Relaxed crystal structures

Ca2MnTiO6 (P21/c), relaxed in r2SCAN:
{"group": "P2_1/n", "cell": {"a": 5.305, "b": 5.354, "c": 7.524, "beta": 90.09}, "sites": [["Ca", "4e", 0.9929, 0.0368, 0.2505], ["Ti", "2c", 0, 0.5, 0], ["Mn", "2b", 0.5, 0, 0], ["O", "4e", 0.0686, 0.4865, 0.2538], ["O", "4e", 0.7087, 0.2831, 0.0356], ["O", "4e", 0.217, 0.2099, 0.964]]}

Sr2FeTiO6 (Fm-3m), relaxed in r2SCAN:
{"group": "Fm-3m", "cell": {"a": 7.742}, "sites": [["Sr", "8c", 0.25, 0.25, 0.25], ["Fe", "4a", 0, 0, 0], ["Ti", "4b", 0.5, 0.5, 0.5], ["O", "24e", 0.2485, 0, 0]]}

Sr2MnTiO6 (P4/mbm), relaxed in r2SCAN:
{"group": "P4/mbm", "cell": {"a": 5.443, "c": 7.703}, "sites": [["Sr", "4f", 0, 0.5, 0.2434], ["Mn", "2a", 0, 0, 0], ["Ti", "2b", 0, 0, 0.5], ["O", "4e", 0, 0, 0.2444], ["O", "4g", 0.2551, 0.7551, 0], ["O", "4h", 0.2299, 0.7299, 0.5]]}

Sr2MnTiO6 (P4/mmm), relaxed in r2SCAN:
{"group": "P4/mmm", "cell": {"a": 5.433, "c": 3.858}, "sites": [["Sr", "2e", 0, 0.5, 0.5], ["Mn", "1a", 0, 0, 0], ["Ti", "1c", 0.5, 0.5, 0], ["O", "1b", 0, 0, 0.5], ["O", "1d", 0.5, 0.5, 0.5], ["O", "4j", 0.246, 0.246, 0]]}

Sr2MnTiO6 (P4/mmm), relaxed in PBEsol:
{"group": "P4/mmm", "cell": {"a": 5.406, "c": 3.835}, "sites": [["Sr", "2e", 0, 0.5, 0.5], ["Mn", "1a", 0, 0, 0], ["Ti", "1c", 0.5, 0.5, 0], ["O", "1b", 0, 0, 0.5], ["O", "1d", 0.5, 0.5, 0.5], ["O", "4j", 0.2458, 0.2458, 0]]}

BaSr3Mn2Ti2O12 (Pmmm), relaxed in r2SCAN:
{"group": "Pmmm", "cell": {"a": 5.473, "b": 5.467, "c": 7.763}, "sites": [["Ba", "1g", 0, 0.5, 0.5], ["Sr", "1d", 0.5, 0, 0.5], ["Sr", "1e", 0, 0.5, 0], ["Sr", "1b", 0.5, 0, 0], ["Mn", "2q", 0, 0, 0.247], ["Ti", "2t", 0.5, 0.5, 0.2475], ["O", "1a", 0, 0, 0], ["O", "1c", 0, 0, 0.5], ["O", "1f", 0.5, 0.5, 0], ["O", "1h", 0.5, 0.5, 0.5], ["O", "8A", 0.2483, 0.2438, 0.2454]]}

BaSr3Mn2Ti2O12 (P-4m2), relaxed in r2SCAN:
{"group": "P-4m2", "cell": {"a": 5.476, "c": 7.739}, "sites": [["Ba", "1a", 0, 0, 0], ["Sr", "1b", 0.5, 0.5, 0], ["Sr", "1c", 0.5, 0.5, 0.5], ["Sr", "1d", 0, 0, 0.5], ["Mn", "2g", 0, 0.5, 0.2515], ["Ti", "2g", 0, 0.5, 0.746], ["O", "2g", 0, 0.5, 0.0039], ["O", "2g", 0, 0.5, 0.4965], ["O", "8l", 0.2487, 0.2559, 0.2546]]}

BaSr3Mn2Ti2O12 (P63/mmc), relaxed in r2SCAN:
{"group": "P6_3/mmc", "cell": {"a": 5.525, "c": 18.123}, "sites": [["Ba", "2d", "2/3", "1/3", 0.25], ["Sr", "2a", 0, 0, 0], ["Sr", "4f", "1/3", "2/3", 0.131], ["Mn", "4e", 0, 0, 0.1806], ["Ti", "4f", "2/3", "1/3", 0.0608], ["O", "6g", 0.5, 0, 0], ["O", "6h", 0.1506, 0.3012, 0.25], ["O", "12k", 0.8365, 0.673, 0.1227]]}

Sr2MnTiO6 (P63/mmc), relaxed in r2SCAN:
{"group": "P6_3/mmc", "cell": {"a": 5.484, "c": 18.024}, "sites": [["Sr", "2d", "2/3", "1/3", 0.25], ["Sr", "2a", 0, 0, 0], ["Sr", "4f", "1/3", "2/3", 0.1331], ["Mn", "4e", 0, 0, 0.1812], ["Ti", "4f", "2/3", "1/3", 0.0614], ["O", "6g", 0.5, 0, 0], ["O", "6h", 0.1527, 0.3054, 0.25], ["O", "12k", 0.8351, 0.6702, 0.1245]]}
